Relaxed structures from a DFT study of interstitial Cu at the I2 stacking fault on (0001) in InN (P63mc)

They can include metastable forms and reference structures, such as a clean host or a free molecule. Learned potentials proposed many of the starting structures, and made any amorphous part.

A guest at one site (CuIn96N96, charge +1), relaxed in r2SCAN:
193
Lattice="10.6427 -6.1446 0 0 12.2892 0 -1.7738 -1.0241 22.9259" pbc="T T T"
N 5.321 -3.072 2.143
N 7.095 0 2.142
N 8.869 3.073 2.143
N 7.094 6.145 2.141
N 1.773 9.218 2.142
N 8.869 -3.07 2.151
N 0.002 0 2.151
N 3.546 0 2.15
N 1.774 3.073 2.158
N 5.32 3.074 2.15
N -0.001 6.144 2.151
N 3.548 6.144 2.15
In 8.866 -5.122 2.826
In 3.547 -2.051 2.827
In 7.092 -2.046 2.828
In 1.774 1.023 2.839
In 5.323 1.023 2.826
In 8.865 1.026 2.827
In -0.001 4.098 2.839
In 3.548 4.097 2.839
In 7.098 4.099 2.828
In 1.774 7.172 2.826
In 5.324 7.17 2.828
In 0 10.238 2.828
N 8.862 -5.124 4.997
N 3.547 -2.054 4.998
N 7.09 -2.045 4.998
N 1.773 1.022 5.02
N 5.327 1.021 4.997
N 8.863 1.028 4.998
N -0.003 4.098 5.02
N 3.55 4.098 5.02
N 7.1 4.1 4.998
N 1.774 7.176 4.997
N 5.326 7.172 4.998
N 0 10.235 4.998
In 5.321 -3.072 5.688
In 8.855 -3.079 5.671
In -0.013 -0.008 5.671
In 3.56 -0.008 5.672
In 7.098 -0.001 5.691
In 1.774 3.073 5.682
In 5.335 3.066 5.672
In 8.869 3.073 5.688
In 7.092 6.143 5.691
In -0.001 6.161 5.672
In 3.548 6.161 5.672
In 1.774 9.221 5.691
N 8.835 -3.085 7.846
N -0.028 -0.022 7.846
N 3.575 -0.022 7.846
N 5.354 3.06 7.846
N -0.006 6.18 7.846
N 3.553 6.18 7.846
N 5.321 -3.072 7.859
N 7.098 -0.001 7.863
N 1.774 3.073 7.88
N 8.869 3.073 7.859
N 7.092 6.144 7.863
N 1.774 9.22 7.863
In 1.774 0.918 8.479
In 3.639 4.15 8.48
In -0.092 4.15 8.479
In 8.863 -5.123 8.559
In 3.552 -2.064 8.561
In 7.078 -2.044 8.561
In 5.327 1.022 8.559
In 8.857 1.037 8.561
In 7.111 4.101 8.561
In 1.774 7.175 8.559
In 5.333 7.181 8.561
In -0.005 10.225 8.561
Cu 1.771 3.071 9.993
N 8.833 -5.141 10.733
N 7.106 -2.058 10.735
N 3.55 -2.032 10.735
N 1.774 1.045 10.731
N 5.357 1.004 10.733
N 8.883 1.019 10.735
N 0.018 4.086 10.731
N 3.529 4.086 10.731
N 7.083 4.086 10.735
N 1.774 7.21 10.733
N 5.306 7.164 10.735
N -0.003 10.257 10.735
In 1.773 -1.025 11.45
In 8.867 -1.023 11.45
In 5.322 5.121 11.45
In 7.074 -4.101 11.452
In 5.335 -1.04 11.452
In -0.093 1.995 11.521
In 3.639 1.996 11.521
In 7.116 2.044 11.452
In 8.854 5.105 11.452
In 1.773 5.226 11.521
In -0.007 8.213 11.452
In 3.554 8.214 11.452
N 7.092 -4.097 13.62
N 1.773 -1.02 13.617
N 5.322 -1.025 13.62
N 8.871 -1.026 13.617
N 7.096 2.047 13.62
N 5.317 5.119 13.617
N 8.867 5.119 13.62
N -0.001 8.195 13.62
N 3.547 8.195 13.62
N -0.01 2.043 13.658
N 3.556 2.043 13.658
N 1.773 5.131 13.658
In 5.321 -3.072 14.332
In 8.854 -3.066 14.345
In -0.003 -0.015 14.345
In 3.549 -0.015 14.345
In 7.094 0 14.328
In 1.773 3.072 14.333
In 5.335 3.078 14.345
In 8.868 3.072 14.332
In 7.094 6.145 14.328
In -0.013 6.154 14.345
In 3.559 6.154 14.345
In 1.773 9.217 14.328
N 5.321 -3.072 16.493
N 8.865 -3.071 16.501
N -0.001 -0.003 16.501
N 3.547 -0.003 16.501
N 7.095 0 16.49
N 1.773 3.072 16.492
N 5.323 3.074 16.501
N 8.868 3.073 16.493
N -0.004 6.146 16.501
N 3.549 6.146 16.501
N 7.094 6.144 16.49
N 1.773 9.218 16.49
In 7.092 -4.098 17.194
In 1.773 -1.026 17.198
In 5.324 -1.025 17.195
In 8.866 -1.023 17.198
In -0.001 2.048 17.192
In 3.547 2.048 17.191
In 7.097 2.046 17.194
In 1.773 5.12 17.191
In 5.323 5.122 17.198
In 8.865 5.12 17.194
In 0 8.196 17.195
In 3.546 8.196 17.194
N 7.095 -4.097 19.357
N 1.773 -1.024 19.36
N 5.321 -1.024 19.357
N 8.868 -1.025 19.36
N -0.001 2.048 19.355
N 3.546 2.048 19.355
N 7.095 2.048 19.357
N 1.773 5.12 19.355
N 5.322 5.121 19.36
N 8.868 5.121 19.357
N 0 8.193 19.357
N 3.547 8.194 19.357
In 5.321 -3.073 20.049
In 3.547 0.001 20.049
In 5.32 3.071 20.048
In 8.868 3.073 20.049
In 0 6.144 20.05
In 3.546 6.145 20.048
In 8.869 -3.073 20.051
In -0.001 0.001 20.051
In 7.095 0 20.051
In 1.772 3.072 20.05
In 7.095 6.145 20.053
In 1.773 9.218 20.051
N 5.322 -3.073 22.215
N 8.87 -3.073 22.218
N -0.001 0.002 22.218
N 3.546 0.001 22.216
N 7.096 0 22.216
N 1.772 3.072 22.217
N 5.319 3.071 22.214
N 8.868 3.074 22.215
N 0 6.144 22.216
N 3.545 6.144 22.214
N 7.096 6.146 22.219
N 1.773 9.218 22.216
In 7.095 -4.095 22.906
In -1.773 -1.024 22.906
In 1.772 -1.023 22.905
In 5.321 -1.024 22.9
In 8.869 -1.025 22.905
In 0 2.049 22.911
In 3.546 2.049 22.905
In 7.094 2.049 22.901
In 1.773 5.12 22.905
In 5.32 5.12 22.899
In -0.001 8.193 22.9
In 3.547 8.193 22.901

A guest at one site (CuIn96N96, charge +1), relaxed in r2SCAN:
193
Lattice="10.6427 -6.1446 0 0 12.2892 0 -1.7738 -1.0241 22.9259" pbc="T T T"
Cu 0 2.049 1.667
N 5.34 -3.089 2.14
N 8.902 -3.091 2.143
N 0.001 0.038 2.143
N 3.6 -0.03 2.133
N 7.119 -0.008 2.14
N 1.741 3.053 2.143
N 5.303 3.056 2.14
N 8.864 3.097 2.14
N 3.524 6.137 2.14
N 7.044 6.115 2.133
N 0 6.205 2.133
N 1.779 9.242 2.139
In 3.572 -2.069 2.846
In 7.1 -2.051 2.837
In 5.353 1.014 2.846
In 8.863 1.056 2.846
In 3.543 4.094 2.837
In 7.071 4.075 2.846
In 1.781 7.201 2.846
In 5.291 7.159 2.846
In 0 10.246 2.837
In 8.734 -5.198 2.952
In 1.909 0.946 2.953
In 0 4.253 2.953
N 7.103 -2.052 5
N 3.556 -2.05 5.01
N 5.327 1.019 5.01
N 8.871 1.032 5.01
N 3.54 4.092 5
N 7.088 4.095 5.01
N 1.772 7.177 5.01
N 5.316 7.163 5.01
N 0 10.25 5
N 8.851 -5.13 5.073
N 1.792 1.014 5.074
N 0 4.117 5.074
In 5.327 -3.079 5.713
In 8.862 -3.068 5.738
In 0 -0.008 5.738
In 7.104 -0.002 5.713
In 1.781 3.077 5.738
In 5.316 3.066 5.713
In 8.866 3.081 5.713
In 3.539 6.143 5.713
In 1.777 9.226 5.713
In 3.579 -0.018 5.751
In 7.064 6.127 5.751
In 0 6.181 5.751
N 5.324 -3.073 7.875
N 8.869 -3.072 7.892
N 0 0 7.892
N 3.555 -0.003 7.901
N 7.098 -0.001 7.875
N 1.775 3.073 7.892
N 5.319 3.071 7.875
N 8.869 3.075 7.875
N 3.545 6.144 7.875
N 7.089 6.141 7.901
N 0 6.153 7.901
N 1.774 9.22 7.875
In 8.867 -5.122 8.59
In 3.55 -2.054 8.588
In 7.093 -2.047 8.587
In 1.776 1.023 8.589
In 5.329 1.026 8.588
In 8.864 1.03 8.588
In 0 4.099 8.589
In 3.551 4.098 8.587
In 7.093 4.09 8.589
In 1.779 7.174 8.588
In 5.315 7.171 8.589
In 0 10.239 8.587
N 8.869 -5.12 10.756
N 3.547 -2.05 10.754
N 7.094 -2.047 10.753
N 1.774 1.024 10.755
N 5.323 1.025 10.754
N 8.867 1.025 10.754
N 0 4.097 10.755
N 3.55 4.098 10.753
N 7.095 4.095 10.755
N 1.776 7.17 10.754
N 5.32 7.17 10.755
N 0 10.24 10.753
In 7.095 -4.096 11.458
In 1.773 -1.024 11.456
In 5.32 -1.023 11.456
In 8.868 -1.024 11.456
In 0 2.048 11.458
In 3.548 2.049 11.456
In 7.095 2.048 11.461
In 1.775 5.121 11.456
In 5.323 5.122 11.457
In 8.869 5.12 11.458
In 0 8.192 11.456
In 3.548 8.193 11.461
N 7.095 -4.096 13.628
N 1.773 -1.024 13.626
N 5.321 -1.024 13.626
N 8.868 -1.024 13.626
N 0 2.048 13.629
N 3.547 2.049 13.625
N 7.095 2.048 13.629
N 1.774 5.12 13.625
N 5.322 5.121 13.627
N 8.869 5.12 13.628
N -0.001 8.193 13.626
N 3.548 8.193 13.629
In 5.321 -3.071 14.324
In 8.869 -3.072 14.324
In 0 0 14.324
In 3.547 0.001 14.321
In 7.094 0 14.322
In 1.774 3.073 14.322
In 5.321 3.072 14.322
In 8.869 3.072 14.324
In 0 6.144 14.321
In 3.547 6.144 14.322
In 7.095 6.145 14.324
In 1.773 9.217 14.322
N 5.32 -3.071 16.491
N 8.869 -3.071 16.492
N 0 0 16.492
N 3.548 0 16.487
N 7.094 0 16.488
N 1.775 3.073 16.49
N 5.321 3.072 16.488
N 8.869 3.071 16.491
N 0 6.145 16.487
N 3.546 6.145 16.488
N 7.094 6.144 16.492
N 1.773 9.216 16.488
In 7.093 -4.095 17.174
In 1.777 -1.026 17.172
In 5.321 -1.022 17.174
In 8.869 -1.02 17.172
In 0.001 2.049 17.173
In 3.549 2.047 17.174
In 7.093 2.048 17.174
In 1.773 5.122 17.174
In 5.318 5.119 17.173
In 8.869 5.119 17.174
In 0.001 8.192 17.174
In 3.546 8.192 17.174
N 7.091 -4.094 19.347
N 1.78 -1.028 19.342
N 5.321 -1.02 19.345
N 8.869 -1.017 19.342
N 3.55 2.046 19.344
N 7.092 2.047 19.344
N 0.004 2.05 19.347
N 1.773 5.124 19.344
N 5.315 5.117 19.342
N 8.869 5.116 19.347
N 0.003 8.191 19.345
N 3.544 8.191 19.344
In 5.313 -3.067 20.018
In 8.869 -3.065 20.011
In 0.006 -0.003 20.011
In 3.548 0.001 20.032
In 7.094 0.001 20.032
In 1.782 3.077 20.018
In 5.321 3.071 20.032
In 8.869 3.063 20.018
In 0.001 6.145 20.032
In 3.546 6.145 20.032
In 7.089 6.141 20.011
In 1.774 9.216 20.032
N 5.303 -3.062 22.195
N 8.869 -3.06 22.187
N 0.01 -0.006 22.187
N 3.549 0 22.205
N 7.094 0.001 22.205
N 1.792 3.083 22.195
N 5.32 3.071 22.205
N 8.869 3.052 22.195
N 0.001 6.146 22.205
N 3.546 6.145 22.205
N 7.085 6.139 22.187
N 1.775 9.216 22.205
In 7.067 -4.08 22.831
In 0.028 2.064 22.83
In 8.869 5.089 22.831
In 1.779 -1.027 22.886
In 5.323 -1.018 22.893
In 8.869 -1.018 22.886
In 3.552 2.044 22.893
In 7.089 2.046 22.893
In 1.773 5.127 22.893
In 5.316 5.117 22.886
In 0.006 8.191 22.893
In 3.543 8.189 22.893

A guest at one site (CuIn96N96, charge +1), relaxed in r2SCAN:
193
Lattice="10.6427 -6.1446 0 0 12.2892 0 -1.7738 -1.0241 22.9259" pbc="T T T"
In 3.547 -0.158 0.086
In 1.638 3.148 0.086
In 5.455 3.148 0.086
N 5.318 -3.082 2.144
N 8.863 -3.069 2.144
N 0.007 0.002 2.133
N 7.087 0.002 2.134
N 8.874 3.076 2.144
N -0.009 6.144 2.144
N 3.547 6.133 2.134
N 7.102 6.144 2.144
N 1.775 9.207 2.144
N 3.547 -0.023 2.207
N 1.755 3.08 2.207
N 5.338 3.08 2.207
In 8.874 -5.116 2.847
In 7.086 -2.049 2.847
In 8.862 1.028 2.847
In 1.77 7.158 2.847
In 5.323 7.158 2.847
In 0.008 10.241 2.847
In 3.547 -2.086 2.885
In 1.766 1.017 2.872
In 5.328 1.017 2.872
In -0.032 4.112 2.885
In 3.547 4.103 2.872
In 7.125 4.112 2.885
N 8.871 -5.121 5.009
N 3.547 -2.058 5.035
N 7.092 -2.049 5.009
N 1.772 1.021 5.026
N 5.321 1.021 5.026
N 8.866 1.023 5.009
N -0.007 4.098 5.035
N 3.547 4.095 5.026
N 7.101 4.098 5.035
N 1.773 7.164 5.009
N 5.321 7.163 5.009
N 0.002 10.24 5.009
In 5.325 -3.08 5.719
In 8.861 -3.076 5.719
In -0.003 -0.004 5.719
In 3.547 -0.005 5.72
In 7.097 -0.004 5.718
In 1.771 3.071 5.72
In 5.323 3.071 5.72
In 8.876 3.069 5.719
In -0.003 6.149 5.719
In 3.547 6.145 5.718
In 7.097 6.149 5.719
In 1.768 9.209 5.719
N 5.322 -3.076 7.879
N 8.866 -3.075 7.879
N -0.001 -0.003 7.88
N 3.547 -0.003 7.88
N 7.095 -0.003 7.879
N 1.773 3.07 7.88
N 5.321 3.07 7.88
N 8.871 3.07 7.879
N -0.001 6.144 7.879
N 3.547 6.143 7.879
N 7.095 6.145 7.879
N 1.772 9.213 7.879
In 8.869 -5.122 8.579
In 3.547 -2.052 8.574
In 7.094 -2.05 8.578
In 1.773 1.022 8.577
In 5.321 1.022 8.576
In 8.868 1.022 8.577
In -0.002 4.095 8.574
In 3.547 4.094 8.576
In 7.096 4.095 8.573
In 1.773 7.166 8.578
In 5.321 7.166 8.577
In 0 10.239 8.579
N 8.869 -5.123 10.748
N 3.547 -2.051 10.745
N 7.094 -2.05 10.747
N 1.773 1.022 10.747
N 5.32 1.022 10.746
N 8.868 1.022 10.746
N -0.001 4.094 10.745
N 3.547 4.094 10.746
N 7.095 4.094 10.743
N 1.773 7.166 10.747
N 5.321 7.166 10.746
N 0 10.239 10.748
In 7.094 -4.099 11.444
In 1.774 -1.027 11.446
In 5.32 -1.027 11.445
In 8.868 -1.026 11.444
In -0.001 2.047 11.446
In 3.547 2.046 11.445
In 7.094 2.046 11.443
In 1.773 5.118 11.445
In 5.321 5.118 11.443
In 8.868 5.118 11.446
In -0.001 8.19 11.444
In 3.547 8.19 11.444
N 7.093 -4.099 13.616
N 1.773 -1.028 13.621
N 5.321 -1.027 13.619
N 8.868 -1.026 13.616
N -0.002 2.046 13.621
N 3.547 2.046 13.62
N 7.095 2.046 13.615
N 1.773 5.119 13.619
N 5.321 5.119 13.615
N 8.866 5.117 13.619
N -0.002 8.19 13.616
N 3.547 8.19 13.616
In 5.32 -3.076 14.309
In 8.865 -3.073 14.307
In -0.003 -0.003 14.308
In 3.548 -0.003 14.308
In 7.095 -0.001 14.308
In 1.773 3.071 14.308
In 5.324 3.072 14.307
In 8.868 3.068 14.309
In -0.003 6.142 14.309
In 3.548 6.142 14.308
In 7.092 6.143 14.309
In 1.773 9.21 14.307
N 5.32 -3.078 16.479
N 8.861 -3.071 16.476
N -0.005 -0.005 16.481
N 3.55 -0.005 16.481
N 7.097 -0.001 16.478
N 1.773 3.074 16.481
N 5.327 3.073 16.476
N 8.868 3.066 16.479
N -0.004 6.143 16.479
N 3.55 6.143 16.478
N 7.091 6.144 16.479
N 1.773 9.207 16.476
In 1.773 -1.034 17.146
In -0.007 2.049 17.146
In 3.553 2.049 17.146
In 7.093 -4.099 17.166
In 5.329 -1.031 17.152
In 8.868 -1.025 17.166
In 7.095 2.045 17.166
In 1.773 5.128 17.152
In 5.32 5.119 17.166
In 8.859 5.113 17.152
In -0.002 8.189 17.166
In 3.547 8.189 17.166
N 7.093 -4.099 19.339
N 1.773 -1.039 19.321
N 5.338 -1.037 19.329
N 8.867 -1.025 19.339
N 7.096 2.046 19.339
N -0.011 2.052 19.321
N 3.557 2.052 19.321
N 1.773 5.139 19.329
N 5.321 5.119 19.339
N 8.85 5.108 19.329
N -0.002 8.189 19.339
N 3.547 8.189 19.339
In 5.319 -3.081 20.027
In 8.862 -3.072 20.02
In -0.029 -0.019 19.964
In 3.574 -0.019 19.965
In 7.099 0.002 20.027
In 1.773 3.102 19.965
In 5.326 3.073 20.02
In 8.869 3.063 20.027
In -0.007 6.144 20.027
In 3.553 6.144 20.027
In 7.089 6.146 20.027
In 1.773 9.208 20.02
Cu 1.772 1.022 21.727
N 5.296 -3.067 22.199
N 8.816 -3.045 22.193
N 0.032 0.017 22.203
N 3.513 0.017 22.203
N 7.075 0.014 22.199
N 1.773 3.032 22.203
N 5.372 3.1 22.193
N 8.892 3.078 22.199
N -0.006 6.117 22.199
N 3.552 6.117 22.199
N 7.113 6.159 22.199
N 1.773 9.155 22.193
In 7.063 -4.088 22.906
In -1.77 -1.024 22.896
In 5.316 -1.024 22.896
In 8.844 -1.005 22.906
In 7.125 2.056 22.906
In 1.773 5.113 22.896
In 5.345 5.14 22.906
In -0.007 8.158 22.906
In 3.553 8.158 22.906

A guest at one site (CuIn96N96, charge +1), relaxed in r2SCAN:
193
Lattice="10.6427 -6.1446 0 0 12.2892 0 -1.7738 -1.0241 22.9259" pbc="T T T"
Cu 3.548 2.054 1.662
N 8.888 -3.084 2.136
N 5.326 -3.042 2.136
N -0.051 -0.025 2.13
N 3.548 0.044 2.14
N 7.147 -0.025 2.13
N 1.807 3.058 2.14
N 5.288 3.058 2.14
N 8.85 3.061 2.136
N 0.024 6.142 2.136
N 7.071 6.142 2.136
N 3.548 6.209 2.13
N 1.769 9.247 2.136
In 8.838 -5.126 2.843
In 7.12 -2.065 2.843
In 3.548 -2.038 2.833
In 8.9 1.019 2.843
In 0.004 4.099 2.833
In 7.091 4.099 2.833
In 1.767 7.206 2.843
In 5.328 7.206 2.843
In -0.024 10.224 2.843
In 1.639 0.951 2.949
In 5.456 0.951 2.949
In 3.547 4.257 2.949
N 8.863 -5.121 5.007
N 3.548 -2.034 4.996
N 7.103 -2.045 5.007
N 8.875 1.023 5.007
N 0.008 4.097 4.997
N 7.088 4.097 4.997
N 1.776 7.182 5.007
N 5.319 7.182 5.007
N -0.008 10.244 5.007
N 1.756 1.019 5.07
N 5.339 1.019 5.07
N 3.548 4.122 5.07
In 5.324 -3.058 5.71
In 8.875 -3.074 5.71
In -0.031 -0.013 5.748
In 3.548 -0.003 5.735
In 7.126 -0.013 5.748
In 1.767 3.082 5.735
In 5.329 3.082 5.734
In 8.863 3.071 5.71
In 0.009 6.148 5.71
In 7.087 6.148 5.71
In 3.548 6.186 5.747
In 1.771 9.231 5.71
N 5.321 -3.064 7.872
N 8.872 -3.068 7.872
N -0.006 0.002 7.898
N 3.548 0.005 7.889
N 7.102 0.002 7.897
N 1.773 3.078 7.888
N 5.322 3.078 7.888
N 8.867 3.076 7.872
N 0.003 6.148 7.872
N 7.093 6.149 7.872
N 3.548 6.158 7.897
N 1.774 9.225 7.872
In 8.862 -5.114 8.585
In 3.548 -2.045 8.584
In 7.097 -2.049 8.585
In 1.772 1.028 8.587
In 5.324 1.028 8.586
In 8.876 1.031 8.585
In -0.002 4.103 8.584
In 3.548 4.104 8.586
In 7.098 4.103 8.583
In 1.769 7.179 8.585
In 5.326 7.18 8.585
In -0.002 10.24 8.585
N 3.547 -2.044 10.75
N -0.001 4.102 10.75
N 7.097 4.103 10.749
N 8.867 -5.114 10.751
N 7.095 -2.045 10.751
N 1.773 1.029 10.753
N 5.322 1.03 10.752
N 8.871 1.03 10.751
N 3.548 4.102 10.752
N 1.772 7.175 10.751
N 5.323 7.175 10.751
N 0 10.244 10.751
In 7.095 -4.091 11.458
In 1.774 -1.019 11.454
In 5.321 -1.019 11.453
In 8.868 -1.018 11.453
In -0.001 2.054 11.454
In 3.548 2.054 11.455
In 7.096 2.054 11.452
In 1.773 5.126 11.453
In 5.322 5.126 11.452
In 8.87 5.127 11.454
In 0 8.198 11.458
In 3.547 8.197 11.453
N 7.095 -4.091 13.626
N 1.774 -1.019 13.625
N 5.321 -1.019 13.623
N 8.868 -1.019 13.622
N -0.001 2.054 13.625
N 3.547 2.053 13.625
N 7.095 2.054 13.622
N 1.773 5.125 13.623
N 5.322 5.125 13.622
N 8.869 5.126 13.623
N 0 8.198 13.626
N 3.547 8.198 13.622
In 5.32 -3.067 14.318
In 8.868 -3.067 14.32
In 0 0.005 14.321
In 3.547 0.005 14.32
In 7.095 0.005 14.317
In 1.773 3.078 14.32
In 5.322 3.078 14.319
In 8.868 3.077 14.318
In -0.001 6.149 14.318
In 3.548 6.149 14.317
In 7.095 6.149 14.318
In 1.774 9.221 14.32
N 5.321 -3.068 16.484
N 8.867 -3.067 16.488
N -0.001 0.004 16.489
N 3.548 0.004 16.489
N 7.095 0.005 16.484
N 1.773 3.078 16.489
N 5.322 3.078 16.487
N 8.868 3.076 16.484
N -0.001 6.149 16.484
N 3.548 6.15 16.484
N 7.094 6.149 16.484
N 1.774 9.22 16.488
In 7.093 -4.093 17.171
In 1.774 -1.021 17.17
In 5.324 -1.021 17.169
In 8.869 -1.017 17.171
In -0.002 2.054 17.17
In 3.549 2.054 17.17
In 7.096 2.052 17.171
In 1.774 5.129 17.169
In 5.321 5.127 17.171
In 8.865 5.123 17.169
In -0.002 8.197 17.171
In 3.549 8.196 17.171
N 7.092 -4.094 19.341
N 1.774 -1.024 19.344
N 5.328 -1.023 19.339
N 8.869 -1.016 19.341
N -0.004 2.055 19.344
N 3.551 2.055 19.343
N 7.098 2.051 19.341
N 1.774 5.132 19.339
N 5.321 5.129 19.341
N 8.862 5.121 19.339
N -0.003 8.196 19.341
N 3.551 8.196 19.341
In 5.321 -3.069 20.028
In 8.86 -3.063 20.015
In -0.006 0.001 20.008
In 3.553 0.001 20.008
In 7.096 0.005 20.029
In 1.774 3.084 20.008
In 5.329 3.082 20.015
In 8.869 3.076 20.028
In -0.001 6.15 20.028
In 3.548 6.15 20.029
In 7.094 6.149 20.028
In 1.773 9.212 20.015
N 5.322 -3.069 22.202
N 8.851 -3.058 22.192
N -0.011 -0.002 22.183
N 3.558 -0.001 22.183
N 7.096 0.004 22.202
N 1.774 3.089 22.183
N 5.339 3.087 22.192
N 8.868 3.075 22.202
N 7.093 6.149 22.202
N -0.001 6.15 22.202
N 3.548 6.15 22.202
N 1.774 9.201 22.192
In 1.774 -1.052 22.827
In -0.028 2.069 22.827
In 3.576 2.069 22.827
In 3.554 -4.094 22.89
In 7.09 -4.096 22.89
In 5.327 -1.023 22.883
In 8.87 -1.013 22.89
In 7.1 2.048 22.89
In 1.774 5.131 22.883
In 5.32 5.131 22.89
In 8.863 5.122 22.883
In -0.006 8.195 22.89

A guest at one site (CuIn96N96, charge +1), relaxed in r2SCAN:
193
Lattice="10.6427 -6.1446 0 0 12.2892 0 -1.7738 -1.0241 22.9259" pbc="T T T"
N 5.322 -3.077 2.14
N 8.87 -3.073 2.143
N 0.004 -0.007 2.143
N 3.558 -0.006 2.138
N 7.1 0.001 2.14
N 1.781 3.072 2.142
N 5.329 3.067 2.14
N 8.87 3.068 2.14
N 0.004 6.149 2.138
N 3.552 6.145 2.14
N 7.093 6.138 2.138
N 1.781 9.212 2.14
In 8.867 -5.127 2.808
In 3.552 -2.052 2.827
In 7.091 -2.046 2.813
In 1.784 1.018 2.808
In 5.326 1.022 2.828
In 8.872 1.022 2.827
In 0.004 4.101 2.808
In 3.56 4.098 2.813
In 7.099 4.093 2.827
In 1.779 7.167 2.828
In 5.324 7.166 2.827
In 0.004 10.228 2.813
N 8.863 -5.129 4.984
N 3.552 -2.052 5.001
N 7.081 -2.041 4.99
N 1.788 1.015 4.983
N 5.327 1.021 5.001
N 8.872 1.023 5.001
N 0.004 4.106 4.983
N 3.57 4.104 4.99
N 7.099 4.092 5.001
N 1.779 7.167 5.001
N 5.324 7.166 5.001
N 0.004 10.218 4.99
In 8.845 -3.059 5.627
In 0.004 -0.035 5.627
In 1.806 3.086 5.627
In 5.321 -3.079 5.688
In 3.558 -0.006 5.683
In 7.1 0.003 5.689
In 5.33 3.066 5.689
In 8.868 3.068 5.688
In 0.004 6.149 5.683
In 3.551 6.148 5.689
In 7.093 6.138 5.683
In 1.783 9.212 5.689
Cu 0.004 2.046 7.402
N 5.345 -3.09 7.861
N 8.905 -3.093 7.863
N 0.004 0.034 7.863
N 3.607 -0.034 7.856
N 7.122 -0.012 7.861
N 1.746 3.051 7.863
N 5.306 3.055 7.861
N 8.87 3.094 7.861
N 3.529 6.133 7.861
N 7.044 6.11 7.856
N 0.004 6.205 7.856
N 1.781 9.239 7.861
In 3.574 -2.075 8.57
In 7.104 -2.053 8.565
In 5.358 1.014 8.57
In 8.863 1.053 8.57
In 3.547 4.091 8.565
In 7.076 4.069 8.57
In 1.788 7.198 8.57
In 5.293 7.159 8.57
In 0.004 10.243 8.565
In 8.735 -5.203 8.674
In 1.916 0.942 8.674
In 0.004 4.253 8.674
N 3.554 -2.053 10.74
N 7.105 -2.055 10.734
N 5.329 1.02 10.74
N 8.872 1.025 10.74
N 3.545 4.09 10.734
N 7.096 4.091 10.74
N 1.778 7.17 10.74
N 5.322 7.165 10.74
N 0.004 10.246 10.734
N 8.858 -5.132 10.798
N 1.792 1.013 10.798
N 0.004 4.11 10.798
In 7.077 -4.091 11.478
In 1.781 -1.05 11.478
In 5.326 -1.028 11.451
In 8.855 -1.012 11.478
In 0.004 2.045 11.459
In 7.099 2.045 11.46
In 3.573 2.054 11.478
In 1.796 5.133 11.478
In 5.324 5.117 11.451
In 8.869 5.095 11.478
In 0.004 8.191 11.451
In 3.552 8.19 11.46
N 7.094 -4.096 13.637
N 1.777 -1.033 13.637
N 5.325 -1.027 13.618
N 8.868 -1.025 13.637
N 0.004 2.045 13.624
N 3.556 2.048 13.637
N 7.099 2.045 13.626
N 1.782 5.12 13.637
N 5.326 5.118 13.618
N 8.873 5.112 13.637
N 0.004 8.189 13.618
N 3.551 8.19 13.626
In 5.32 -3.071 14.336
In 8.873 -3.076 14.334
In 0.004 -0.002 14.334
In 3.553 -0.004 14.332
In 7.092 -0.001 14.336
In 1.777 3.069 14.333
In 5.33 3.074 14.336
In 8.874 3.063 14.336
In 0.004 6.143 14.332
In 3.558 6.144 14.336
In 7.097 6.141 14.332
In 1.776 9.207 14.336
N 5.324 -3.074 16.496
N 8.873 -3.076 16.495
N 0.003 -0.002 16.495
N 3.551 -0.003 16.493
N 7.097 -0.003 16.496
N 1.777 3.069 16.494
N 5.327 3.071 16.496
N 8.873 3.068 16.496
N 0.004 6.142 16.493
N 3.554 6.142 16.496
N 7.099 6.142 16.494
N 1.777 9.212 16.496
In 7.099 -4.099 17.189
In 1.777 -1.027 17.187
In 5.324 -1.027 17.192
In 8.872 -1.027 17.187
In 0.004 2.045 17.191
In 3.552 2.045 17.187
In 7.099 2.045 17.191
In 1.778 5.118 17.187
In 5.327 5.118 17.192
In 8.873 5.117 17.189
In 0.004 8.189 17.192
In 3.552 8.19 17.191
N 7.099 -4.099 19.354
N 1.777 -1.027 19.352
N 5.325 -1.027 19.355
N 8.873 -1.027 19.352
N 0.004 2.045 19.356
N 3.551 2.045 19.351
N 7.099 2.045 19.354
N 1.778 5.117 19.351
N 5.326 5.118 19.356
N 8.873 5.117 19.354
N 0.004 8.19 19.355
N 3.552 8.19 19.354
In 5.325 -3.075 20.044
In 8.873 -3.075 20.044
In 0.004 -0.003 20.044
In 3.551 -0.002 20.042
In 7.099 -0.003 20.042
In 1.778 3.07 20.043
In 5.325 3.069 20.042
In 8.873 3.069 20.044
In 0.004 6.141 20.042
In 3.551 6.142 20.042
In 7.1 6.142 20.045
In 1.778 9.214 20.042
N 5.324 -3.075 22.212
N 8.873 -3.074 22.213
N 0.005 -0.004 22.213
N 3.552 -0.003 22.208
N 7.099 -0.003 22.209
N 1.779 3.07 22.211
N 5.325 3.068 22.209
N 8.873 3.068 22.212
N 0.005 6.142 22.208
N 3.551 6.142 22.209
N 7.099 6.141 22.214
N 1.778 9.213 22.209
In 7.098 -4.098 22.895
In 1.781 -1.029 22.894
In 5.325 -1.025 22.895
In 0.006 2.046 22.894
In 3.553 2.044 22.895
In 7.097 2.045 22.895
In -1.77 5.121 22.894
In 1.778 5.119 22.895
In 5.322 5.116 22.893
In 0.006 8.189 22.895
In 3.55 8.189 22.895
In -1.77 11.261 22.895
